Relaxed crystal structures

Li2AlReO6 (R3), relaxed in r2SCAN:
{"group": "R3", "cell": {"a": 4.959, "c": 13.017}, "sites": [["Li", "3a", 0, 0, 0.28], ["Li", "3a", 0, 0, 0.7825], ["Re", "3a", 0, 0, 0.9962], ["Al", "3a", 0, 0, 0.4988], ["O", "9b", 0.0573, 0.3356, 0.0745], ["O", "9b", 0.6588, 0.9433, 0.5755]]}

Li3Al2Nb3O12 (R3), relaxed in r2SCAN:
{"group": "R3", "cell": {"a": 5.009, "c": 27.554}, "sites": [["Nb", "3a", 0, 0, 0.053], ["Nb", "3a", 0, 0, 0.8025], ["Nb", "3a", 0, 0, 0.5545], ["Li", "3a", 0, 0, 0.6857], ["Li", "3a", 0, 0, 0.4456], ["Li", "3a", 0, 0, 0.197], ["Al", "3a", 0, 0, 0.3033], ["Al", "3a", 0, 0, 0.954], ["O", "9b", 0.9655, 0.6548, 0.0863], ["O", "9b", 0.0123, 0.3735, 0.171], ["O", "9b", 0.322, 0.323, 0.2545], ["O", "9b", 0.3543, 0.0579, 0.3315]]}

Li3Al2Nb3O12 (R3), relaxed in LDA:
{"group": "R3", "cell": {"a": 4.953, "c": 27.231}, "sites": [["Nb", "3a", 0, 0, 0.053], ["Nb", "3a", 0, 0, 0.8022], ["Nb", "3a", 0, 0, 0.5544], ["Li", "3a", 0, 0, 0.686], ["Li", "3a", 0, 0, 0.4468], ["Li", "3a", 0, 0, 0.1983], ["Al", "3a", 0, 0, 0.3029], ["Al", "3a", 0, 0, 0.9542], ["O", "9b", 0.9684, 0.6541, 0.0873], ["O", "9b", 0.0129, 0.3721, 0.1719], ["O", "9b", 0.3196, 0.3198, 0.2554], ["O", "9b", 0.3541, 0.0554, 0.3326]]}

Li3Al2Nb3O12 (R3), relaxed in r2SCAN:
{"group": "R3", "cell": {"a": 5.002, "c": 54.986}, "sites": [["Nb", "3a", 0, 0, 0.0276], ["Nb", "3a", 0, 0, 0.4024], ["Nb", "3a", 0, 0, 0.7785], ["Nb", "3a", 0, 0, 0.1544], ["Nb", "3a", 0, 0, 0.5302], ["Nb", "3a", 0, 0, 0.9062], ["Li", "3a", 0, 0, 0.3437], ["Li", "3a", 0, 0, 0.7242], ["Li", "3a", 0, 0, 0.0996], ["Li", "3a", 0, 0, 0.4753], ["Li", "3a", 0, 0, 0.8515], ["Li", "3a", 0, 0, 0.2274], ["Al", "3a", 0, 0, 0.2802], ["Al", "3a", 0, 0, 0.6064], ["Al", "3a", 0, 0, 0.6544], ["Al", "3a", 0, 0, 0.9771], ["O", "9b", 0.0328, 0.3454, 0.0443], ["O", "9b", 0.9892, 0.629, 0.0868], ["O", "9b", 0.7043, 0.678, 0.1293], ["O", "9b", 0.6554, 0.9625, 0.1719], ["O", "9b", 0.374, 0.0132, 0.2144], ["O", "9b", 0.3197, 0.3213, 0.2561], ["O", "9b", 0.029, 0.3554, 0.2942], ["O", "9b", 0.9751, 0.6103, 0.3335]]}

Li3Al2Ta3O12 (R3), relaxed in r2SCAN:
{"group": "R3", "cell": {"a": 5.006, "c": 27.49}, "sites": [["Ta", "3a", 0, 0, 0.0517], ["Ta", "3a", 0, 0, 0.8012], ["Ta", "3a", 0, 0, 0.5531], ["Li", "3a", 0, 0, 0.684], ["Li", "3a", 0, 0, 0.4451], ["Li", "3a", 0, 0, 0.1971], ["Al", "3a", 0, 0, 0.3019], ["Al", "3a", 0, 0, 0.9529], ["O", "9b", 0.9649, 0.6554, 0.0869], ["O", "9b", 0.0121, 0.3739, 0.1714], ["O", "9b", 0.3207, 0.3225, 0.255], ["O", "9b", 0.3538, 0.059, 0.3321]]}

Li3Al2Nb3O12 (R-3), relaxed in r2SCAN:
{"group": "R-3", "cell": {"a": 5.102, "c": 55.33}, "sites": [["Al", "6c", 0, 0, 0.3397], ["Al", "6c", 0, 0, 0.7056], ["Li", "6c", 0, 0, 0.0244], ["Li", "6c", 0, 0, 0.4623], ["Li", "6c", 0, 0, 0.7845], ["Nb", "6c", 0, 0, 0.087], ["Nb", "6c", 0, 0, 0.4071], ["Nb", "6c", 0, 0, 0.8394], ["O", "18f", 0.3905, 0.0239, 0.0202], ["O", "18f", 0.331, 0.3176, 0.0621], ["O", "18f", 0.0478, 0.3547, 0.1008], ["O", "18f", 0.9592, 0.6479, 0.1465]]}

Li3Al2Nb3O12 (R-3), relaxed in r2SCAN:
{"group": "R-3", "cell": {"a": 4.999, "c": 54.919}, "sites": [["Al", "6c", 0, 0, 0.3386], ["Al", "6c", 0, 0, 0.835], ["Nb", "6c", 0, 0, 0.7118], ["Nb", "6c", 0, 0, 0.0868], ["Nb", "6c", 0, 0, 0.463], ["Li", "6c", 0, 0, 0.0288], ["Li", "6c", 0, 0, 0.4094], ["Li", "6c", 0, 0, 0.784], ["O", "18f", 0.3845, 0.0207, 0.0199], ["O", "18f", 0.3243, 0.3001, 0.0639], ["O", "18f", 0.0423, 0.3456, 0.1062], ["O", "18f", 0.984, 0.6561, 0.1479]]}

Li3Al2Nb3O12 (R-3), relaxed in r2SCAN:
{"group": "R-3", "cell": {"a": 4.925, "c": 54.53}, "sites": [["Nb", "3a", 0, 0, 0], ["Nb", "3b", 0, 0, 0.5], ["Nb", "6c", 0, 0, 0.7134], ["Nb", "6c", 0, 0, 0.4251], ["Li", "6c", 0, 0, 0.3353], ["Li", "6c", 0, 0, 0.3746], ["Li", "6c", 0, 0, 0.0773], ["Al", "6c", 0, 0, 0.13], ["Al", "6c", 0, 0, 0.7952], ["O", "18f", 0.9784, 0.6589, 0.0212], ["O", "18f", 0.013, 0.3742, 0.0652], ["O", "18f", 0.3252, 0.3166, 0.1078], ["O", "18f", 0.3364, 0.0035, 0.1456]]}
